Relaxed structures: Fm-3m Ca(100) on Fm-3m HoAs(100)

10 cells of Ca(100) on 9 of HoAs(100), with [021] along [011]; the film is strained by −1.6% and −1.6% in the plane and +1.9% along its normal. The learned potential PET-MAD placed the film on the substrate, for up to three pairs of terminations. DFT then relaxed up to 6 Å on each side of the interface, with the rest of the substrate held and the rest of the film rigid, and the same atoms of each slab alone.

The interface (As36Ca50Ho36), relaxed in r2SCAN+rVV10:
122
Lattice="12.226 0 0 0 12.226 0 0 0 38.4" pbc="T T F"
As -0.001 0.005 7.699
As 4.074 0.005 7.699
As 8.15 0.005 7.699
As -0.001 4.081 7.699
As 4.074 4.081 7.699
As 8.15 4.081 7.699
As -0.001 8.156 7.699
As 4.074 8.156 7.699
As 8.15 8.156 7.699
Ho 2.035 2.044 7.843
Ho 6.11 2.044 7.843
Ho 10.186 2.044 7.843
Ho 2.035 6.12 7.843
Ho 6.11 6.12 7.843
Ho 10.186 6.12 7.843
Ho 2.035 10.195 7.843
Ho 6.11 10.195 7.843
Ho 10.186 10.195 7.843
Ho -0.001 0.004 10.645
Ho 4.075 0.004 10.645
Ho 8.15 0.004 10.645
Ho -0.001 4.079 10.645
Ho 4.075 4.079 10.645
Ho 8.15 4.079 10.645
Ho -0.001 8.155 10.645
Ho 4.075 8.155 10.645
Ho 8.15 8.155 10.645
As 2.035 2.042 10.674
As 6.111 2.042 10.674
As 10.186 2.042 10.674
As 2.035 6.117 10.674
As 6.111 6.117 10.674
As 10.186 6.117 10.674
As 2.035 10.192 10.674
As 6.111 10.192 10.674
As 10.186 10.192 10.674
As -0.001 0.003 13.518
As 4.083 0.006 13.517
As 8.142 0 13.517
Ho 2.029 2.04 13.504
Ho 6.107 2.038 13.539
Ho 10.189 2.033 13.504
As 4.08 4.093 13.539
As 8.135 4.084 13.539
As 12.223 4.087 13.517
Ho 2.034 6.122 13.539
Ho 6.112 6.116 13.508
Ho 10.191 6.111 13.539
As 0.002 8.146 13.517
As 4.089 8.148 13.539
As 8.144 8.139 13.539
Ho 2.036 10.2 13.504
Ho 6.118 10.195 13.539
Ho 10.196 10.193 13.504
Ho 0 0.003 16.3
Ho 4.033 0.028 16.264
Ho 8.154 4.009 16.284
Ho 12.201 4.036 16.265
Ho 4.006 4.075 16.284
Ho 0.025 8.196 16.264
Ho 4.072 8.223 16.284
Ho 8.22 8.157 16.284
Ho 8.193 12.204 16.264
As 2.015 2.044 16.42
As 10.185 2.018 16.42
As 2.041 10.214 16.421
As 10.211 10.188 16.421
As 6.093 2.016 16.626
As 2.014 6.136 16.627
As 10.213 6.096 16.625
As 6.133 10.216 16.627
As 6.113 6.116 17.028
Ca 6.114 0.001 19.226
Ca 0.005 6.116 19.227
Ca 9.872 1.771 19.282
Ca 1.773 2.358 19.282
Ca 5.734 3.55 19.256
Ca 8.682 5.732 19.256
Ca 3.554 6.496 19.256
Ca 6.498 8.678 19.256
Ca 10.459 9.87 19.282
Ca 2.36 10.457 19.282
Ca 0.004 0 22.095
Ca 3.833 1.124 22.188
Ca 11.107 3.829 22.187
Ca 1.129 8.398 22.189
Ca 8.401 11.102 22.188
Ca 7.489 2.524 22.29
Ca 2.529 4.742 22.29
Ca 6.119 6.113 22.307
Ca 9.708 7.485 22.29
Ca 4.746 9.703 22.29
Ca 6.118 0 25.098
Ca 9.786 1.222 25.098
Ca 1.228 2.445 25.098
Ca 4.895 3.668 25.098
Ca 8.563 4.89 25.098
Ca 0.005 6.113 25.098
Ca 3.673 7.336 25.098
Ca 7.341 8.558 25.098
Ca 11.008 9.781 25.098
Ca 2.45 11.003 25.098
Ca 3.672 1.219 27.921
Ca 7.34 2.442 27.921
Ca 11.008 3.664 27.921
Ca 2.45 4.887 27.921
Ca 6.117 6.11 27.921
Ca 9.785 7.332 27.921
Ca 1.227 8.555 27.921
Ca 4.895 9.778 27.921
Ca 8.562 11 27.921
Ca 0.004 12.223 27.921
Ca 9.785 1.216 30.683
Ca 1.227 2.439 30.683
Ca 4.895 3.661 30.683
Ca 8.563 4.884 30.683
Ca 0.005 6.107 30.683
Ca 3.672 7.329 30.683
Ca 7.34 8.552 30.683
Ca 11.008 9.774 30.683
Ca 2.45 10.997 30.683
Ca 6.118 12.22 30.683

The strained slab of Fm-3m Ca(100) alone (Ca50), relaxed in r2SCAN+rVV10:
50
Lattice="12.226 0 0 0 12.226 0 0 0 25.6" pbc="T T F"
Ca 9.787 1.216 7.229
Ca 1.229 2.438 7.229
Ca 4.897 3.661 7.229
Ca 8.565 4.883 7.229
Ca 0.006 6.106 7.229
Ca 3.674 7.329 7.229
Ca 7.342 8.551 7.229
Ca 11.01 9.774 7.229
Ca 2.452 10.996 7.229
Ca 6.12 12.219 7.229
Ca 3.674 1.221 9.97
Ca 7.341 2.443 9.97
Ca 11.009 3.666 9.97
Ca 2.451 4.888 9.97
Ca 6.119 6.111 9.97
Ca 9.787 7.334 9.97
Ca 1.228 8.556 9.97
Ca 4.896 9.779 9.97
Ca 8.564 11.001 9.97
Ca 0.006 12.224 9.97
Ca 6.12 0.001 12.785
Ca 9.788 1.224 12.785
Ca 1.23 2.446 12.785
Ca 4.898 3.669 12.785
Ca 8.566 4.892 12.785
Ca 0.007 6.114 12.785
Ca 3.675 7.337 12.785
Ca 7.343 8.559 12.785
Ca 11.011 9.782 12.785
Ca 2.453 11.005 12.785
Ca 3.674 1.221 15.608
Ca 7.342 2.443 15.608
Ca 11.01 3.666 15.608
Ca 2.452 4.888 15.608
Ca 6.12 6.111 15.608
Ca 9.787 7.334 15.608
Ca 1.229 8.556 15.608
Ca 4.897 9.779 15.608
Ca 8.565 11.002 15.608
Ca 0.007 12.224 15.608
Ca 9.788 1.218 18.371
Ca 1.23 2.44 18.371
Ca 4.897 3.663 18.371
Ca 8.565 4.885 18.371
Ca 0.007 6.108 18.371
Ca 3.675 7.331 18.371
Ca 7.343 8.553 18.371
Ca 11.01 9.776 18.371
Ca 2.452 10.998 18.371
Ca 6.12 12.221 18.371
